Relaxed surfaces of Fe3Pd8 (I4/mmm)

Miller indices refer to the conventional cell with roughly a = 2.7 Å, c = 42.4 Å. A slab's termination, or an adsorbate's site, needn't be the most stable one. Unless it was free, the lattice is the bulk crystal's, which may come from another functional.

A (110) slab (18 Fe and 48 Pd atoms, net moment 73.9 μB), relaxed in r2SCAN:
66
Lattice="3.871 0 0 -1.9355 20.9811 0 0 0 23.9574" pbc="T T F"
Pd 1.935 1.693 7.149
Pd 0 3.819 7.125
Pd 1.935 5.942 7.144
Pd 1.935 9.372 7.118
Pd 0 11.609 7.118
Pd 0 15.039 7.144
Pd 1.935 17.162 7.125
Pd 0 19.288 7.149
Fe 0 0 7.316
Fe 0 7.63 7.319
Fe 1.935 13.351 7.319
Pd 1.935 3.824 9.028
Pd 0 17.157 9.028
Fe 1.935 0 9.138
Pd 0 1.809 9.081
Pd 0 5.838 9.079
Fe 1.935 7.657 9.105
Pd 0 9.486 9.052
Pd 1.935 11.495 9.052
Fe 0 13.324 9.105
Pd 1.935 15.143 9.079
Pd 1.935 19.172 9.081
Fe 0 0 11.006
Pd 1.935 1.799 11.02
Pd 0 3.833 11.008
Pd 1.935 5.871 11.016
Fe 0 7.657 10.991
Pd 1.935 9.448 11.016
Pd 0 11.533 11.016
Fe 1.935 13.324 10.991
Pd 0 15.11 11.016
Pd 1.935 17.148 11.008
Pd 0 19.183 11.02
Pd 0 1.799 12.938
Pd 1.935 3.833 12.949
Pd 0 5.871 12.942
Pd 0 9.448 12.941
Pd 1.935 11.533 12.941
Pd 1.935 15.11 12.942
Pd 0 17.148 12.949
Pd 1.935 19.183 12.938
Fe 1.935 0 12.951
Fe 1.935 7.657 12.966
Fe 0 13.324 12.966
Fe 0 0 14.819
Pd 1.935 1.809 14.876
Pd 0 3.824 14.929
Pd 1.935 5.838 14.879
Fe 0 7.657 14.852
Pd 1.935 9.486 14.905
Pd 0 11.495 14.905
Fe 1.935 13.324 14.852
Pd 0 15.143 14.879
Pd 1.935 17.157 14.929
Pd 0 19.172 14.876
Fe 1.935 0 16.642
Fe 1.935 7.63 16.638
Fe 0 13.351 16.638
Pd 0 1.693 16.809
Pd 1.935 3.819 16.832
Pd 0 5.942 16.814
Pd 0 9.372 16.839
Pd 1.935 11.609 16.839
Pd 1.935 15.039 16.814
Pd 0 17.162 16.832
Pd 1.935 19.288 16.809

A (109) slab (15 Fe and 40 Pd atoms, net moment 61.3 μB), relaxed in r2SCAN with the first 21 atoms held:
55
Lattice="2.7372 0 0 -1.3686 24.3295 0 0 0 25.8095" pbc="T T F"
Fe 1.369 18.786 10.746
Pd 0 16.553 11.022
Pd 1.369 14.096 11.166
Pd 0 11.637 11.31
Fe 1.369 9.408 11.588
Pd 0 7.169 11.861
Pd 1.369 4.688 11.991
Fe 0 2.45 12.264
Pd 1.369 0.22 12.542
Pd 1.369 22.092 12.686
Pd 0 19.634 12.831
Fe 1.369 17.401 13.106
Pd 0 15.167 13.382
Pd 1.369 12.71 13.527
Pd 0 10.251 13.67
Fe 1.369 8.022 13.949
Pd 0 5.784 14.221
Pd 1.369 3.303 14.352
Fe 0 1.064 14.625
Pd 0 23.164 14.903
Pd 1.369 20.706 15.047
Pd 0 9.921 7.227
Pd 1.369 7.405 7.323
Fe 0 5.188 7.675
Pd 1.369 2.979 7.773
Pd 0 0.518 7.986
Pd 0 22.349 8.154
Fe 1.369 20.151 8.53
Pd 0 17.951 8.637
Pd 1.369 15.497 8.824
Pd 0 13.028 8.95
Fe 1.369 10.848 9.192
Pd 0 8.577 9.518
Pd 1.369 6.079 9.675
Fe 0 3.82 9.853
Pd 1.369 1.608 10.188
Pd 1.369 23.484 10.325
Pd 0 21.034 10.517
Pd 0 18.249 15.184
Fe 1.369 16.035 15.518
Pd 0 13.789 15.699
Pd 1.369 11.338 15.885
Pd 0 8.885 16.014
Fe 1.369 6.653 16.319
Pd 0 4.297 16.616
Pd 1.369 1.849 16.758
Fe 1.369 23.983 16.904
Pd 0 21.801 17.243
Pd 1.369 19.326 17.388
Pd 0 16.883 17.604
Fe 1.369 14.678 17.695
Pd 0 12.483 18.059
Pd 1.369 10.002 18.224
Fe 1.369 5.428 18.425
Pd 0 7.568 18.414

A (1 0 13) slab (15 Fe and 40 Pd atoms, net moment 61.3 μB), relaxed in r2SCAN:
55
Lattice="2.7372 0 0 -1.3686 27.5091 0 0 0 24.4209" pbc="T T F"
Pd 0 8.968 7.142
Fe 1.369 11.122 7.383
Pd 0 13.305 7.417
Pd 1.369 15.755 7.675
Pd 0 18.196 7.847
Fe 1.369 20.389 8.146
Pd 0 22.623 8.19
Pd 1.369 25.098 8.484
Pd 1.369 0.024 8.687
Fe 0 2.206 8.936
Pd 1.369 4.463 8.947
Pd 0 6.962 9.108
Fe 1.369 9.229 9.336
Pd 0 11.527 9.502
Pd 1.369 13.992 9.76
Pd 0 16.434 10.024
Fe 1.369 18.675 10.034
Pd 0 20.911 10.27
Pd 1.369 23.356 10.535
Fe 0 0.514 10.886
Pd 0 25.801 10.855
Pd 1.369 2.769 11.05
Pd 0 5.26 11.284
Fe 1.369 7.5 11.329
Pd 0 9.74 11.52
Pd 1.369 12.203 11.822
Pd 0 14.661 12.132
Fe 1.369 16.887 12.21
Pd 0 19.114 12.289
Pd 1.369 21.572 12.599
Pd 0 24.035 12.901
Pd 1.369 1.005 13.137
Fe 1.369 26.275 13.092
Pd 0 3.496 13.371
Fe 1.369 5.751 13.535
Pd 0 7.973 13.565
Pd 1.369 10.419 13.886
Pd 0 12.864 14.151
Fe 1.369 15.1 14.387
Pd 0 17.341 14.397
Pd 1.369 19.783 14.661
Pd 0 22.247 14.919
Fe 1.369 24.545 15.085
Pd 0 26.812 15.313
Pd 0 1.803 15.474
Fe 1.369 4.06 15.485
Pd 0 6.242 15.734
Pd 1.369 8.677 15.937
Pd 0 11.152 16.231
Fe 1.369 13.386 16.275
Pd 0 15.579 16.574
Pd 1.369 18.02 16.746
Pd 0 20.47 17.004
Fe 1.369 22.652 17.038
Pd 0 24.807 17.279

A (109) slab (15 Fe and 40 Pd atoms, net moment 61.2 μB), relaxed in r2SCAN with the first 20 atoms held:
55
Lattice="2.7372 0 0 -1.3686 24.3295 0 0 0 25.8041" pbc="T T F"
Pd 0 14.091 10.743
Fe 1.369 11.858 11.019
Pd 0 9.624 11.295
Pd 1.369 7.167 11.439
Pd 0 4.708 11.583
Fe 1.369 2.479 11.861
Pd 0 0.241 12.134
Pd 0 22.089 12.264
Fe 1.369 19.85 12.537
Pd 0 17.621 12.815
Pd 1.369 15.163 12.959
Pd 0 12.705 13.103
Fe 1.369 10.472 13.379
Pd 0 8.238 13.655
Pd 1.369 5.781 13.799
Pd 0 3.323 13.943
Fe 1.369 1.093 14.221
Pd 1.369 23.184 14.494
Pd 0 20.703 14.625
Fe 1.369 18.465 14.898
Pd 0 2.941 7.372
Fe 1.369 5.094 7.383
Pd 1.369 0.462 7.584
Fe 1.369 22.556 7.949
Pd 0 20.36 8.043
Pd 1.369 17.914 8.258
Pd 0 15.432 8.404
Fe 1.369 13.236 8.757
Pd 0 11.045 8.907
Pd 1.369 8.615 9.082
Pd 0 6.192 9.185
Fe 1.369 3.87 9.487
Pd 0 1.623 9.773
Pd 0 23.476 9.941
Fe 1.369 21.217 10.123
Pd 0 19.007 10.464
Pd 1.369 16.547 10.596
Pd 0 16.223 15.13
Pd 1.369 13.771 15.319
Pd 0 11.319 15.458
Fe 1.369 9.106 15.786
Pd 0 6.859 15.972
Pd 1.369 4.408 16.144
Pd 0 1.948 16.271
Fe 0 24.033 16.587
Pd 1.369 21.798 16.852
Pd 0 19.302 17.01
Fe 1.369 17.092 17.119
Pd 0 14.9 17.492
Pd 1.369 12.406 17.658
Pd 0 9.951 17.874
Fe 1.369 7.738 17.969
Pd 0 5.536 18.326
Pd 1.369 3.061 18.484
Pd 0 0.598 18.556

A (109) slab (15 Fe and 40 Pd atoms, net moment 61.2 μB), relaxed in r2SCAN:
55
Lattice="2.7372 0 0 -1.3686 24.3295 0 0 0 25.9519" pbc="T T F"
Pd 1.369 1.673 7.139
Fe 1.369 23.864 7.58
Pd 0 21.686 7.679
Pd 1.369 19.261 7.903
Pd 0 16.797 8.065
Fe 1.369 14.596 8.402
Pd 0 12.387 8.468
Pd 1.369 9.941 8.684
Pd 0 7.455 8.835
Pd 0 3.036 9.175
Fe 1.369 5.242 9.168
Pd 1.369 0.533 9.552
Fe 1.369 22.579 9.751
Pd 0 20.372 10.108
Pd 1.369 17.929 10.256
Pd 0 15.478 10.408
Fe 1.369 13.235 10.553
Pd 0 11.026 10.891
Pd 1.369 8.577 11.022
Pd 0 6.119 11.173
Fe 1.369 3.879 11.313
Pd 0 1.657 11.707
Pd 0 23.463 11.865
Fe 1.369 21.224 12.171
Pd 0 19.019 12.489
Pd 1.369 16.54 12.594
Pd 0 14.068 12.7
Fe 1.369 11.858 12.976
Pd 0 9.647 13.252
Pd 1.369 7.175 13.358
Pd 0 4.697 13.462
Fe 1.369 2.492 13.781
Pd 0 0.253 14.086
Pd 0 22.059 14.245
Fe 1.369 19.836 14.639
Pd 0 17.596 14.779
Pd 1.369 15.139 14.93
Pd 0 12.689 15.061
Fe 1.369 10.48 15.399
Pd 0 8.237 15.544
Pd 1.369 5.786 15.696
Pd 0 3.343 15.844
Fe 1.369 1.136 16.201
Pd 1.369 23.182 16.4
Fe 1.369 18.474 16.784
Pd 0 20.679 16.777
Pd 0 16.261 17.117
Pd 1.369 13.775 17.268
Fe 1.369 9.119 17.55
Pd 0 11.328 17.483
Pd 0 6.918 17.887
Pd 1.369 4.454 18.049
Pd 0 2.029 18.273
Fe 0 24.181 18.372
Pd 1.369 22.042 18.813

A (1 0 15) slab (18 Fe and 48 Pd atoms, net moment 73.7 μB), relaxed in r2SCAN:
66
Lattice="2.7372 0 0 -1.3686 29.3537 0 0 0 27.5032" pbc="T T F"
Pd 0 8.529 7.196
Fe 1.369 10.662 7.554
Pd 0 12.811 7.742
Pd 1.369 15.217 8.16
Pd 0 17.638 8.521
Pd 0 6.38 9.012
Fe 1.369 19.796 8.99
Pd 0 22.01 9.206
Fe 1.369 8.563 9.406
Pd 0 10.846 9.705
Pd 1.369 24.436 9.679
Pd 0 26.839 10.028
Pd 1.369 13.279 10.13
Fe 1.369 28.995 10.42
Pd 0 15.691 10.54
Pd 1.369 1.888 10.584
Fe 1.369 17.928 10.736
Pd 0 4.372 10.918
Pd 0 20.141 11.15
Fe 1.369 6.646 11.22
Pd 0 8.898 11.595
Pd 1.369 22.553 11.613
Pd 1.369 11.34 12.083
Pd 0 24.96 12.093
Fe 1.369 27.177 12.246
Pd 0 13.767 12.539
Pd 1.369 0.051 12.569
Fe 1.369 16.001 12.733
Pd 0 2.512 12.974
Pd 0 18.194 13.017
Fe 1.369 4.733 13.156
Pd 0 6.945 13.466
Pd 1.369 20.619 13.531
Pd 1.369 9.374 13.973
Pd 0 23.048 14.037
Fe 1.369 25.26 14.348
Pd 0 11.799 14.486
Pd 0 27.481 14.529
Fe 1.369 13.992 14.77
Pd 0 0.588 14.934
Pd 0 16.226 14.964
Fe 1.369 2.816 15.257
Pd 0 5.033 15.41
Pd 1.369 18.653 15.42
Pd 1.369 7.44 15.89
Pd 0 21.095 15.908
Fe 1.369 23.347 16.283
Pd 0 9.852 16.354
Pd 0 25.621 16.585
Fe 1.369 12.065 16.767
Pd 1.369 28.105 16.919
Pd 0 14.302 16.963
Fe 1.369 0.998 17.084
Pd 1.369 16.715 17.373
Pd 0 3.155 17.475
Pd 1.369 5.557 17.825
Pd 0 19.147 17.799
Fe 1.369 21.43 18.097
Pd 0 7.983 18.297
Fe 1.369 10.197 18.513
Pd 0 23.613 18.491
Pd 0 12.355 18.983
Pd 1.369 14.776 19.343
Pd 0 17.182 19.761
Fe 1.369 19.331 19.95
Pd 0 21.464 20.307

A (1 0 15) slab (18 Fe and 48 Pd atoms, net moment 73.2 μB), relaxed in r2SCAN:
66
Lattice="2.7372 0 0 -1.3686 29.3537 0 0 0 25.6203" pbc="T T F"
Pd 0 19.398 7.163
Pd 1.369 5.746 7.317
Fe 1.369 21.504 7.599
Pd 0 8.134 7.719
Pd 0 23.711 7.738
Fe 1.369 10.306 8.008
Pd 1.369 26.165 8.077
Pd 0 12.457 8.238
Fe 0 28.336 8.52
Pd 0 1.191 8.676
Pd 1.369 14.86 8.674
Pd 1.369 3.641 9.037
Pd 0 17.273 8.975
Fe 1.369 19.527 9.364
Pd 0 6.067 9.662
Pd 0 21.806 9.744
Fe 1.369 8.258 9.948
Pd 1.369 24.248 10.126
Pd 0 10.512 10.184
Fe 0 26.49 10.303
Pd 1.369 12.962 10.631
Pd 1.369 28.696 10.673
Pd 1.369 1.753 11.047
Pd 0 15.405 11.065
Fe 1.369 17.641 11.18
Pd 0 4.131 11.508
Pd 0 19.862 11.6
Fe 1.369 6.35 11.91
Pd 0 8.606 12.158
Pd 1.369 22.333 12.166
Fe 0 24.562 12.338
Pd 1.369 11.023 12.567
Pd 1.369 26.764 12.583
Pd 0 13.44 13.037
Pd 0 29.181 13.053
Fe 1.369 15.642 13.282
Pd 0 2.245 13.463
Pd 0 17.871 13.455
Fe 1.369 4.5 13.711
Pd 1.369 20.342 14.02
Pd 0 6.719 14.112
Fe 0 22.563 14.441
Pd 1.369 9.098 14.574
Pd 1.369 24.799 14.556
Pd 0 11.508 14.948
Pd 0 27.242 14.99
Fe 1.369 13.715 15.317
Pd 0 0.338 15.436
Pd 0 15.956 15.494
Fe 1.369 2.593 15.672
Pd 1.369 18.398 15.876
Pd 0 4.784 15.959
Fe 0 20.677 16.256
Pd 1.369 7.21 16.583
Pd 1.369 22.931 16.645
Pd 0 9.66 16.944
Pd 0 25.344 16.946
Fe 1.369 11.868 17.1
Pd 1.369 27.747 17.382
Pd 0 14.039 17.543
Fe 1.369 0.544 17.612
Pd 0 2.717 17.901
Pd 1.369 16.493 17.883
Fe 0 18.7 18.021
Pd 1.369 5.105 18.304
Pd 1.369 20.806 18.457

A (107) slab (15 Fe and 40 Pd atoms, net moment 60.9 μB), relaxed in r2SCAN:
55
Lattice="2.7372 0 0 -1.3686 23.0648 0 0 0 26.6341" pbc="T T F"
Pd 0 13.602 7.251
Pd 0 1.054 7.499
Fe 1.369 11.515 7.844
Pd 0 21.731 7.896
Pd 0 9.328 8.112
Fe 1.369 19.62 8.475
Pd 1.369 6.888 8.575
Pd 0 17.451 8.752
Fe 0 4.702 9.144
Pd 1.369 15.074 9.177
Pd 1.369 2.545 9.379
Pd 0 12.638 9.729
Pd 0 0.082 9.946
Fe 1.369 10.407 10.109
Pd 0 20.711 10.382
Pd 0 8.23 10.65
Fe 1.369 18.49 10.749
Pd 1.369 5.803 11.059
Pd 0 16.318 11.312
Fe 0 3.57 11.406
Pd 1.369 13.921 11.767
Pd 1.369 1.408 11.985
Pd 0 11.451 12.135
Pd 1.369 22.027 12.42
Fe 1.369 9.283 12.645
Pd 0 19.541 12.796
Pd 0 7.108 13.172
Fe 1.369 17.38 13.317
Pd 1.369 4.588 13.462
Pd 0 15.22 13.839
Fe 0 2.413 13.989
Pd 1.369 12.734 14.214
Pd 1.369 0.245 14.499
Pd 0 10.288 14.649
Pd 1.369 20.84 14.867
Fe 1.369 8.125 15.228
Pd 0 18.442 15.322
Pd 0 5.893 15.575
Fe 1.369 16.27 15.886
Pd 1.369 3.466 15.984
Pd 0 14.049 16.253
Fe 0 1.288 16.525
Pd 1.369 11.613 16.688
Pd 0 22.122 16.905
Pd 0 9.15 17.255
Fe 1.369 6.994 17.491
Pd 1.369 19.686 17.457
Pd 0 17.309 17.882
Pd 0 4.808 18.059
Fe 1.369 15.14 18.16
Pd 1.369 2.368 18.522
Pd 0 13.03 18.738
Fe 0 0.181 18.79
Pd 1.369 10.642 19.135
Pd 0 21.159 19.383

A (112) slab (18 Fe and 48 Pd atoms, net moment 73.5 μB), relaxed in r2SCAN with the first 24 atoms held:
66
Lattice="3.871 0 0 0 21.0702 0 0 0 25.6557" pbc="T T F"
Pd 1.935 14.504 10.807
Pd 0 16.543 10.995
Pd 1.935 18.58 11.183
Fe 0 20.359 11.347
Pd 1.935 1.068 11.511
Pd 0 3.105 11.699
Pd 1.935 5.144 11.887
Fe 0 6.918 12.05
Pd 1.935 8.703 12.215
Pd 0 10.767 12.406
Fe 1.935 12.552 12.57
Pd 0 14.326 12.734
Pd 1.935 16.365 12.922
Pd 0 18.402 13.11
Fe 1.935 20.181 13.274
Pd 0 0.89 13.438
Pd 1.935 2.927 13.626
Pd 0 4.966 13.814
Fe 1.935 6.74 13.978
Pd 0 8.525 14.142
Pd 1.935 10.59 14.333
Fe 0 12.374 14.497
Pd 1.935 14.148 14.661
Pd 0 16.187 14.849
Pd 0 16.96 7.249
Pd 1.935 19.013 7.38
Pd 1.935 1.337 7.656
Fe 0 20.694 7.665
Pd 0 3.453 7.833
Pd 1.935 5.558 8.044
Pd 1.935 8.986 8.33
Fe 0 7.227 8.369
Pd 0 11.203 8.529
Pd 0 14.618 8.81
Fe 1.935 12.935 8.862
Pd 1.935 16.685 9.056
Pd 0 18.747 9.289
Fe 1.935 20.539 9.477
Pd 0 1.272 9.588
Pd 1.935 3.281 9.729
Pd 0 5.285 9.962
Fe 1.935 7.092 10.149
Pd 0 8.915 10.266
Pd 1.935 10.925 10.444
Fe 0 12.719 10.667
Pd 1.935 18.192 15.032
Fe 0 20.001 15.159
Pd 1.935 0.733 15.364
Pd 0 2.735 15.595
Pd 1.935 4.746 15.731
Fe 0 6.556 15.877
Pd 1.935 8.363 16.096
Pd 0 10.353 16.262
Fe 1.935 12.196 16.362
Pd 0 14.042 16.577
Pd 1.935 16.018 16.82
Pd 0 18.117 16.969
Fe 1.935 19.833 16.952
Pd 0 0.443 17.278
Pd 1.935 2.555 17.49
Pd 0 4.665 17.669
Fe 1.935 6.361 17.654
Pd 0 8.081 18.013
Fe 0 12.039 18.108
Pd 1.935 10.303 18.203
Pd 1.935 13.64 18.468

A (112) slab (18 Fe and 48 Pd atoms, net moment 73.5 μB), relaxed in r2SCAN:
66
Lattice="3.871 0 0 0 21.0702 0 0 0 25.6533" pbc="T T F"
Pd 0 11.672 7.175
Pd 0 14.986 7.503
Fe 1.935 13.301 7.566
Pd 1.935 17.088 7.658
Pd 0 19.198 7.863
Pd 0 1.517 8.166
Fe 1.935 20.876 8.178
Pd 1.935 3.639 8.341
Pd 0 5.743 8.55
Fe 1.935 7.416 8.838
Pd 0 9.186 8.799
Pd 1.935 11.236 9.049
Fe 0 13.09 9.314
Pd 1.935 14.923 9.447
Pd 0 16.922 9.558
Pd 1.935 18.915 9.779
Fe 0 20.71 9.983
Pd 1.935 1.448 10.097
Pd 0 3.464 10.233
Pd 1.935 5.48 10.468
Fe 0 7.268 10.66
Pd 1.935 9.059 10.786
Pd 0 11.097 10.978
Fe 1.935 12.904 11.147
Pd 0 14.702 11.353
Pd 1.935 16.735 11.533
Pd 0 18.754 11.714
Fe 1.935 20.54 11.853
Pd 0 1.251 12.025
Pd 1.935 3.283 12.192
Pd 0 5.315 12.397
Fe 1.935 7.1 12.57
Pd 0 8.879 12.737
Pd 1.935 10.946 12.916
Fe 0 12.726 13.083
Pd 1.935 14.511 13.256
Pd 0 16.543 13.461
Pd 1.935 18.575 13.628
Fe 0 20.356 13.801
Pd 1.935 1.071 13.939
Pd 0 3.091 14.12
Pd 1.935 5.124 14.301
Fe 0 6.922 14.506
Pd 1.935 8.729 14.675
Pd 0 10.767 14.867
Fe 1.935 12.558 14.994
Pd 0 14.345 15.185
Pd 1.935 16.361 15.421
Pd 0 18.378 15.557
Fe 1.935 20.186 15.67
Pd 0 0.91 15.874
Pd 1.935 2.903 16.095
Pd 0 4.902 16.206
Fe 1.935 6.735 16.339
Pd 0 8.59 16.604
Fe 0 12.41 16.815
Pd 1.935 10.64 16.854
Pd 1.935 14.083 17.103
Pd 0 16.187 17.312
Pd 1.935 18.309 17.487
Fe 0 20.019 17.475
Pd 1.935 0.628 17.791
Pd 0 2.737 17.996
Fe 0 6.524 18.087
Pd 1.935 4.84 18.151
Pd 1.935 8.154 18.478

A (114) slab (18 Fe and 48 Pd atoms, net moment 73.7 μB), relaxed in r2SCAN:
66
Lattice="3.871 0 0 1.9355 21.3352 0 0 0 25.4699" pbc="T T F"
Pd 1.935 5.244 7.189
Pd 3.871 16.593 7.391
Fe 3.871 6.807 7.712
Pd 1.935 18.617 7.729
Pd 1.935 8.545 7.783
Fe 3.871 20.239 8.134
Pd 3.871 10.737 8.175
Pd 3.871 0.585 8.274
Pd 1.935 2.69 8.579
Fe 1.935 12.42 8.658
Pd 3.871 14.091 8.726
Pd 3.871 4.649 9.021
Pd 1.935 16.135 9.151
Fe 1.935 6.477 9.426
Pd 3.871 18.167 9.61
Pd 3.871 8.314 9.71
Fe 1.935 19.921 9.983
Pd 1.935 10.287 10.06
Pd 1.935 0.367 10.203
Fe 3.871 12.058 10.442
Pd 3.871 2.336 10.507
Pd 1.935 13.826 10.726
Pd 1.935 4.344 10.912
Pd 3.871 15.783 11.054
Fe 3.871 6.117 11.227
Pd 1.935 17.792 11.474
Pd 1.935 7.892 11.604
Fe 3.871 19.59 11.809
Pd 3.871 9.953 11.994
Pd 3.871 0.032 12.127
Fe 1.935 11.717 12.314
Pd 1.935 2.02 12.462
Pd 3.871 13.464 12.651
Pd 3.871 4.009 12.819
Pd 1.935 15.452 13.008
Fe 1.935 5.755 13.156
Pd 3.871 17.441 13.343
Pd 3.871 7.519 13.476
Fe 1.935 19.217 13.66
Pd 1.935 9.58 13.866
Pd 3.871 21.016 13.996
Fe 3.871 11.355 14.243
Pd 3.871 1.689 14.416
Pd 1.935 13.128 14.557
Pd 1.935 3.646 14.744
Fe 3.871 5.414 15.028
Pd 3.871 15.137 14.963
Pd 1.935 17.105 15.267
Pd 1.935 7.185 15.41
Fe 3.871 18.887 15.486
Pd 3.871 9.158 15.76
Pd 1.935 20.64 15.86
Fe 1.935 10.996 16.043
Pd 1.935 1.338 16.319
Pd 3.871 12.823 16.449
Pd 3.871 3.381 16.744
Fe 1.935 5.052 16.812
Pd 1.935 14.782 16.891
Pd 3.871 16.887 17.196
Pd 3.871 6.735 17.295
Fe 1.935 18.569 17.336
Pd 1.935 8.927 17.686
Pd 3.871 20.191 17.741
Fe 3.871 10.665 17.758
Pd 3.871 0.88 18.079
Pd 1.935 12.229 18.281

A (105) slab (12 Fe and 32 Pd atoms, net moment 49.8 μB), relaxed in r2SCAN with the first 18 atoms held:
44
Lattice="2.7372 0 0 -1.3686 22.0688 0 0 0 24.4624" pbc="T T F"
Pd 1.369 5.166 10.264
Pd 0 19.097 10.489
Pd 0 10.959 10.714
Pd 0 2.795 10.931
Pd 1.369 16.728 11.156
Pd 1.369 8.563 11.372
Pd 1.369 0.425 11.597
Pd 0 14.357 11.823
Fe 0 6.435 12.118
Fe 1.369 20.371 12.345
Fe 1.369 12.239 12.571
Pd 1.369 4.317 12.867
Pd 0 18.249 13.092
Pd 0 10.11 13.317
Pd 0 1.946 13.533
Pd 1.369 15.879 13.758
Pd 1.369 7.715 13.975
Pd 0 21.645 14.2
Fe 1.369 22.001 7.404
Fe 1.369 13.855 7.626
Pd 1.369 6.059 7.741
Pd 0 19.915 7.858
Pd 0 11.757 8.075
Pd 0 3.687 8.313
Pd 1.369 17.603 8.55
Pd 1.369 9.404 8.767
Pd 1.369 1.372 8.941
Pd 0 15.283 9.174
Fe 0 7.306 9.485
Fe 1.369 21.227 9.72
Fe 1.369 13.087 9.943
Pd 0 13.474 14.397
Fe 0 5.574 14.744
Fe 1.369 19.473 14.99
Fe 1.369 11.356 15.222
Pd 1.369 3.367 15.525
Pd 0 17.402 15.703
Pd 0 9.256 15.922
Pd 0 1.049 16.151
Pd 1.369 15.031 16.324
Pd 1.369 6.903 16.611
Pd 0 20.741 16.716
Pd 0 12.659 16.935
Fe 0 4.806 17.062

A (1 0 17) slab (18 Fe and 48 Pd atoms, net moment 73.9 μB), relaxed in r2SCAN:
66
Lattice="2.7372 0 0 -1.3686 31.3291 0 0 0 28.3213" pbc="T T F"
Pd 0 8.007 7.167
Fe 1.369 10.096 7.726
Pd 0 12.247 8.029
Pd 1.369 14.631 8.594
Pd 0 5.797 8.884
Pd 0 17.03 9.097
Fe 1.369 7.964 9.39
Fe 1.369 19.156 9.707
Pd 0 10.202 9.881
Pd 0 21.353 10.077
Pd 1.369 12.588 10.443
Pd 0 3.736 10.721
Pd 1.369 23.746 10.715
Pd 0 14.965 10.999
Fe 1.369 5.939 11.101
Fe 1.369 17.184 11.324
Pd 0 26.112 11.291
Pd 0 8.131 11.619
Fe 1.369 28.219 11.829
Pd 0 19.361 11.887
Pd 0 30.422 11.952
Pd 1.369 10.524 12.28
Pd 0 1.586 12.462
Pd 1.369 21.734 12.513
Fe 1.369 3.806 12.926
Pd 0 12.911 12.88
Fe 1.369 15.124 13.205
Pd 0 24.098 13.16
Pd 0 6.036 13.359
Pd 0 17.292 13.618
Fe 1.369 26.292 13.566
Pd 1.369 8.425 14.025
Pd 0 28.502 13.991
Pd 1.369 19.677 14.296
Pd 1.369 30.929 14.33
Pd 0 10.81 14.703
Fe 1.369 1.81 14.756
Pd 0 22.066 14.963
Fe 1.369 12.978 15.116
Pd 0 4.004 15.162
Pd 0 15.192 15.441
Fe 1.369 24.296 15.395
Pd 1.369 6.368 15.808
Pd 0 26.517 15.859
Pd 1.369 17.578 16.042
Pd 0 8.741 16.435
Pd 1.369 29.009 16.369
Fe 0 31.212 16.492
Pd 0 19.971 16.702
Pd 0 1.99 17.03
Fe 1.369 10.918 16.998
Fe 1.369 22.163 17.22
Pd 0 13.137 17.322
Pd 1.369 4.356 17.606
Pd 0 24.366 17.6
Pd 1.369 15.515 17.878
Pd 0 6.749 18.245
Pd 0 17.901 18.441
Fe 1.369 8.946 18.615
Fe 1.369 20.138 18.931
Pd 0 11.072 19.224
Pd 0 22.305 19.438
Pd 1.369 13.471 19.727
Pd 0 15.855 20.292
Fe 1.369 18.006 20.595
Pd 0 20.095 21.154

A (103) slab (12 Fe and 32 Pd atoms, net moment 49.8 μB), relaxed in r2SCAN with the first 17 atoms held:
44
Lattice="2.7372 0 0 -1.3686 21.379 0 0 0 25.4528" pbc="T T F"
Pd 0 2.184 10.776
Pd 0 17.786 11.04
Fe 1.369 11.758 11.255
Fe 0 5.942 11.511
Pd 0 21.293 11.726
Pd 1.369 15.515 11.99
Pd 0 9.736 12.254
Pd 1.369 3.931 12.512
Fe 1.369 19.276 12.726
Pd 0 13.243 12.94
Pd 1.369 7.438 13.199
Pd 0 1.659 13.462
Pd 0 17.26 13.726
Fe 1.369 11.232 13.941
Fe 0 5.416 14.198
Pd 0 20.767 14.413
Pd 1.369 14.989 14.677
Pd 1.369 4.972 7.223
Pd 1.369 8.375 7.833
Pd 0 2.698 8.12
Pd 0 18.374 8.432
Fe 0 6.444 8.787
Fe 1.369 12.226 8.861
Pd 1.369 0.429 9.033
Pd 1.369 16.084 9.285
Pd 0 10.194 9.466
Pd 1.369 4.469 9.853
Fe 1.369 19.843 9.992
Pd 0 13.86 10.191
Pd 1.369 7.942 10.507
Pd 0 9.184 14.906
Pd 1.369 3.332 15.248
Fe 1.369 18.741 15.437
Pd 0 12.74 15.585
Pd 1.369 6.982 16.01
Pd 0 1.106 16.156
Fe 1.369 10.735 16.51
Pd 0 16.634 16.486
Fe 0 4.948 16.594
Pd 0 20.271 17.122
Pd 1.369 14.398 17.382
Pd 0 8.868 17.597
Fe 1.369 18.256 17.828
Pd 0 12.084 18.188

A (116) slab (18 Fe and 48 Pd atoms, net moment 73.5 μB), relaxed in r2SCAN:
66
Lattice="3.871 0 0 0 21.7697 0 0 0 25.6513" pbc="T T F"
Pd 0 15.033 7.264
Pd 0 9.255 7.587
Pd 1.935 17.02 7.763
Pd 0 3.244 7.909
Fe 1.935 10.797 8.233
Fe 0 18.601 8.303
Pd 0 12.447 8.406
Fe 1.935 4.775 8.532
Pd 1.935 20.272 8.577
Pd 0 6.524 8.755
Pd 1.935 14.435 8.986
Pd 0 0.588 9.068
Pd 1.935 8.505 9.364
Pd 0 16.419 9.604
Pd 1.935 2.514 9.689
Fe 0 10.261 9.953
Fe 1.935 18.135 10.113
Fe 0 4.28 10.24
Pd 1.935 12.015 10.391
Pd 0 19.892 10.481
Pd 1.935 6.051 10.691
Pd 1.935 0.059 10.948
Pd 0 13.931 10.86
Pd 0 8.013 11.235
Pd 1.935 15.89 11.439
Pd 0 2.024 11.538
Fe 1.935 9.754 11.748
Fe 0 17.647 11.913
Fe 1.935 3.761 12.042
Pd 0 11.48 12.256
Pd 1.935 19.384 12.373
Pd 0 5.491 12.547
Pd 1.935 13.431 12.785
Pd 0 21.332 12.866
Pd 1.935 7.502 13.104
Pd 0 15.38 13.278
Pd 1.935 1.513 13.395
Fe 0 9.233 13.609
Fe 1.935 17.116 13.739
Fe 0 3.24 13.903
Pd 1.935 10.969 14.113
Pd 0 18.873 14.213
Pd 1.935 4.981 14.416
Pd 0 12.934 14.703
Pd 1.935 20.833 14.791
Pd 0 6.943 14.96
Pd 1.935 14.872 15.17
Pd 0 0.979 15.26
Fe 1.935 8.714 15.412
Fe 0 16.629 15.538
Fe 1.935 2.733 15.698
Pd 0 10.48 15.962
Pd 1.935 18.345 16.047
Pd 0 4.489 16.287
Pd 1.935 12.406 16.583
Pd 0 20.328 16.665
Pd 1.935 6.469 16.896
Fe 0 8.218 17.12
Pd 0 14.491 17.074
Pd 1.935 0.547 17.245
Fe 1.935 16.162 17.348
Fe 0 2.196 17.419
Pd 1.935 9.75 17.743
Pd 0 17.744 17.888
Pd 1.935 3.739 18.064
Pd 1.935 19.73 18.387
